Relaxed structures: P-3m1 ZrS2(0001) on P-3m1 La2O2S(0001)

9 cells of ZrS2(0001) on 7 of La2O2S(0001), with [2-1-10] along [5-4-10]; the film is strained by −3.1% and −3.1% in the plane and +2.5% along its normal. The learned potential PET-MAD placed the film on the substrate, for up to three pairs of terminations. DFT then relaxed up to 6 Å on each side of the interface, with the rest of the substrate held and the rest of the film rigid, and the same atoms of each slab alone.

The interface (42 La, 42 O, 93 S and 36 Zr atoms), relaxed in r2SCAN+rVV10:
213
Lattice="-2.0212 10.5025 0 -8.0848 -7.0017 0 0 0 56" pbc="T T F"
O -8.09 -4.671 6.809
O -6.069 -1.17 6.809
O -2.026 -1.17 6.809
O -8.09 2.33 6.809
O -4.048 2.33 6.809
O -6.069 5.831 6.809
O -2.026 5.831 6.809
La -8.091 -2.337 7.377
La -4.048 -2.337 7.377
La -6.07 1.164 7.377
La -2.027 1.164 7.377
La -8.091 4.665 7.377
La -4.048 4.665 7.377
La -2.027 8.166 7.377
S -6.069 -3.5 9.344
S -8.09 0 9.344
S -4.047 0 9.344
S -0.005 0.001 9.344
S -6.069 3.501 9.344
S -2.026 3.501 9.344
S -4.047 7.002 9.344
La -8.092 -4.671 11.302
La -6.071 -1.17 11.302
La -2.028 -1.17 11.302
La -8.092 2.331 11.302
La -4.049 2.331 11.302
La -6.071 5.832 11.302
La -2.028 5.832 11.302
O -8.085 -2.334 11.934
O -4.042 -2.334 11.934
O -6.064 1.167 11.934
O -2.021 1.167 11.934
O -8.085 4.668 11.934
O -4.042 4.668 11.934
O -2.021 8.169 11.934
O -8.085 -4.668 13.714
O -6.064 -1.167 13.714
O -2.021 -1.167 13.714
O -8.085 2.334 13.714
O -4.042 2.334 13.714
O -6.064 5.835 13.714
O -2.021 5.835 13.714
La -8.085 -2.334 14.348
La -4.042 -2.334 14.348
La -6.064 1.167 14.348
La -2.021 1.167 14.348
La -8.085 4.668 14.348
La -4.042 4.668 14.348
La -2.021 8.169 14.348
S -6.064 -3.501 16.29
S -8.085 0 16.29
S -4.042 0 16.29
S 0 0 16.29
S -6.064 3.501 16.29
S -2.021 3.501 16.29
S -4.042 7.002 16.29
La -8.085 -4.668 18.231
La -6.064 -1.167 18.231
La -2.021 -1.167 18.231
La -8.085 2.334 18.231
La -4.042 2.334 18.231
La -6.064 5.835 18.231
La -2.021 5.835 18.231
O -8.085 -2.334 18.865
O -4.042 -2.334 18.865
O -6.064 1.167 18.865
O -2.021 1.167 18.865
O -8.085 4.668 18.865
O -4.042 4.668 18.865
O -2.021 8.169 18.865
O -8.085 -4.668 20.645
O -6.064 -1.167 20.645
O -2.021 -1.167 20.645
O -8.085 2.334 20.645
O -4.042 2.334 20.645
O -6.064 5.835 20.645
O -2.021 5.835 20.645
La -8.085 -2.333 21.283
La -4.043 -2.333 21.283
La -6.063 1.167 21.283
La -2.022 1.166 21.283
La -8.085 4.668 21.283
La -4.043 4.668 21.282
La -2.02 8.169 21.283
S -6.067 -3.496 23.219
S -8.079 0 23.22
S -4.045 -0.004 23.221
S -10.103 3.5 23.22
S -6.065 3.499 23.218
S -2.023 3.496 23.216
S -4.04 7.003 23.214
La -8.085 -4.663 25.155
La -6.057 -1.166 25.181
La -2.021 -1.175 25.164
La -8.079 2.321 25.167
La -4.057 2.338 25.172
La -6.053 5.842 25.164
La -2.021 5.824 25.166
O -8.096 -2.337 25.683
O -4.036 -2.329 25.685
O -6.061 1.166 25.687
O -2.028 1.151 25.684
O -8.085 4.684 25.684
O -4.051 4.667 25.686
O -1.999 8.158 25.684
S -4.277 -0.606 28.438
S -7.68 0.564 28.438
S -4.96 2.909 28.444
S -2.276 5.226 28.447
S -5.636 6.381 28.448
S -6.986 -2.961 28.458
S -1.587 1.731 28.488
S -8.34 4.059 28.49
S -2.951 8.735 28.47
Zr -4.967 -2.555 29.944
Zr -8.33 -1.386 29.944
Zr -5.641 0.948 29.925
Zr -7.657 -4.891 29.984
Zr -2.27 -0.21 29.973
Zr -9.015 2.12 29.971
Zr -2.935 3.28 29.968
Zr -6.319 4.441 29.971
Zr -3.62 6.789 29.96
S -2.958 -2.168 31.446
S -6.309 -0.988 31.422
S -3.637 1.344 31.443
S -6.973 2.486 31.444
S -1.599 7.164 31.445
S -5.621 -4.489 31.458
S -0.255 0.165 31.472
S -0.92 3.696 31.456
S -4.287 4.843 31.45
S -6.984 -2.934 34.4
S -4.29 -0.6 34.4
S -7.658 0.567 34.4
S -1.595 1.734 34.4
S -4.963 2.901 34.4
S -8.332 4.068 34.4
S -2.268 5.235 34.4
S -5.637 6.402 34.4
S -2.942 8.736 34.4
Zr -7.659 -4.879 35.894
Zr -4.964 -2.545 35.894
Zr -8.333 -1.378 35.894
Zr -2.269 -0.211 35.894
Zr -5.638 0.956 35.894
Zr -9.006 2.123 35.894
Zr -2.943 3.29 35.894
Zr -6.311 4.457 35.894
Zr -3.617 6.79 35.894
S -5.638 -4.49 37.387
S -2.944 -2.157 37.387
S -6.312 -0.99 37.387
S -0.248 0.177 37.387
S -3.617 1.344 37.387
S -6.986 2.511 37.387
S -0.922 3.678 37.387
S -4.291 4.845 37.387
S -1.596 7.179 37.387
S -6.984 -2.934 40.401
S -4.29 -0.6 40.401
S -7.658 0.567 40.401
S -1.595 1.734 40.401
S -4.963 2.901 40.401
S -8.332 4.068 40.401
S -2.268 5.235 40.401
S -5.637 6.402 40.401
S -2.942 8.736 40.401
Zr -7.659 -4.879 41.895
Zr -4.964 -2.545 41.895
Zr -8.333 -1.378 41.895
Zr -2.269 -0.211 41.895
Zr -5.638 0.956 41.895
Zr -9.006 2.123 41.895
Zr -2.943 3.29 41.895
Zr -6.311 4.457 41.895
Zr -3.617 6.79 41.895
S -5.638 -4.49 43.389
S -2.944 -2.157 43.389
S -6.312 -0.99 43.389
S -0.248 0.177 43.389
S -3.617 1.344 43.389
S -6.986 2.511 43.389
S -0.922 3.678 43.389
S -4.291 4.845 43.389
S -1.596 7.179 43.389
S -6.987 -2.929 46.304
S -4.293 -0.595 46.304
S -7.661 0.572 46.304
S -1.598 1.739 46.304
S -4.966 2.906 46.304
S -8.335 4.073 46.304
S -2.271 5.24 46.304
S -5.64 6.407 46.304
S -2.945 8.741 46.304
Zr -7.665 -4.882 47.789
Zr -4.971 -2.548 47.789
Zr -8.339 -1.381 47.789
Zr -2.276 -0.214 47.789
Zr -5.644 0.953 47.789
Zr -9.013 2.12 47.789
Zr -2.949 3.287 47.789
Zr -6.318 4.454 47.789
Zr -3.623 6.788 47.789
S -5.642 -4.488 49.282
S -2.947 -2.154 49.282
S -6.316 -0.987 49.282
S -0.252 0.18 49.282
S -3.621 1.347 49.282
S -6.989 2.514 49.282
S -0.926 3.68 49.282
S -4.294 4.847 49.282
S -1.599 7.181 49.282

The strained slab of P-3m1 ZrS2(0001) alone (72 S and 36 Zr atoms), relaxed in r2SCAN+rVV10:
108
Lattice="-2.0212 10.5025 0 -8.0848 -7.0017 0 0 0 34.56" pbc="T T F"
S -6.99 -2.941 6.889
S -4.295 -0.608 6.889
S -7.665 0.561 6.889
S -1.601 1.727 6.89
S -4.969 2.894 6.889
S -8.338 4.061 6.89
S -2.275 5.227 6.889
S -5.643 6.395 6.89
S -2.947 8.729 6.89
Zr -7.66 -4.889 8.384
Zr -4.965 -2.555 8.385
Zr -8.334 -1.388 8.382
Zr -2.27 -0.221 8.384
Zr -5.639 0.945 8.381
Zr -9.008 2.113 8.386
Zr -2.944 3.279 8.386
Zr -6.312 4.446 8.384
Zr -3.618 6.78 8.383
S -5.642 -4.496 9.872
S -2.947 -2.162 9.872
S -6.316 -0.995 9.871
S -0.253 0.172 9.873
S -3.622 1.338 9.872
S -6.989 2.505 9.872
S -0.926 3.673 9.872
S -4.295 4.84 9.872
S -1.6 7.173 9.872
S -6.986 -2.946 12.789
S -4.291 -0.612 12.789
S -7.66 0.555 12.789
S -1.596 1.722 12.789
S -4.965 2.889 12.789
S -8.333 4.056 12.789
S -2.27 5.223 12.789
S -5.638 6.39 12.789
S -2.943 8.724 12.789
Zr -7.66 -4.891 14.283
Zr -4.965 -2.557 14.283
Zr -8.334 -1.39 14.283
Zr -2.271 -0.223 14.283
Zr -5.639 0.944 14.283
Zr -9.008 2.111 14.283
Zr -2.944 3.278 14.283
Zr -6.313 4.445 14.283
Zr -3.618 6.779 14.283
S -5.64 -4.502 15.776
S -2.945 -2.168 15.776
S -6.314 -1.002 15.776
S -0.25 0.165 15.776
S -3.619 1.332 15.776
S -6.987 2.499 15.776
S -0.924 3.666 15.776
S -4.292 4.833 15.776
S -1.597 7.167 15.776
S -6.986 -2.946 18.79
S -4.291 -0.612 18.79
S -7.66 0.555 18.79
S -1.596 1.722 18.79
S -4.965 2.889 18.79
S -8.333 4.056 18.79
S -2.27 5.223 18.79
S -5.638 6.39 18.79
S -2.943 8.724 18.79
Zr -7.66 -4.891 20.284
Zr -4.965 -2.557 20.284
Zr -8.334 -1.39 20.284
Zr -2.271 -0.223 20.284
Zr -5.639 0.944 20.284
Zr -9.008 2.111 20.284
Zr -2.944 3.278 20.284
Zr -6.313 4.445 20.284
Zr -3.618 6.779 20.284
S -5.64 -4.502 21.777
S -2.945 -2.168 21.777
S -6.314 -1.002 21.777
S -0.25 0.165 21.777
S -3.619 1.332 21.777
S -6.987 2.499 21.777
S -0.924 3.666 21.777
S -4.292 4.833 21.777
S -1.597 7.167 21.777
S -6.989 -2.941 24.692
S -4.294 -0.607 24.692
S -7.663 0.56 24.692
S -1.599 1.727 24.692
S -4.968 2.894 24.692
S -8.336 4.061 24.692
S -2.273 5.228 24.692
S -5.641 6.395 24.692
S -2.946 8.729 24.692
Zr -7.667 -4.893 26.178
Zr -4.972 -2.56 26.178
Zr -8.341 -1.393 26.178
Zr -2.277 -0.226 26.178
Zr -5.646 0.941 26.178
Zr -9.014 2.108 26.178
Zr -2.951 3.275 26.178
Zr -6.319 4.442 26.178
Zr -3.624 6.776 26.178
S -5.643 -4.5 27.671
S -2.948 -2.166 27.671
S -6.317 -0.999 27.671
S -0.253 0.168 27.671
S -3.622 1.335 27.671
S -6.991 2.502 27.671
S -0.927 3.669 27.671
S -4.296 4.836 27.671
S -1.601 7.169 27.671
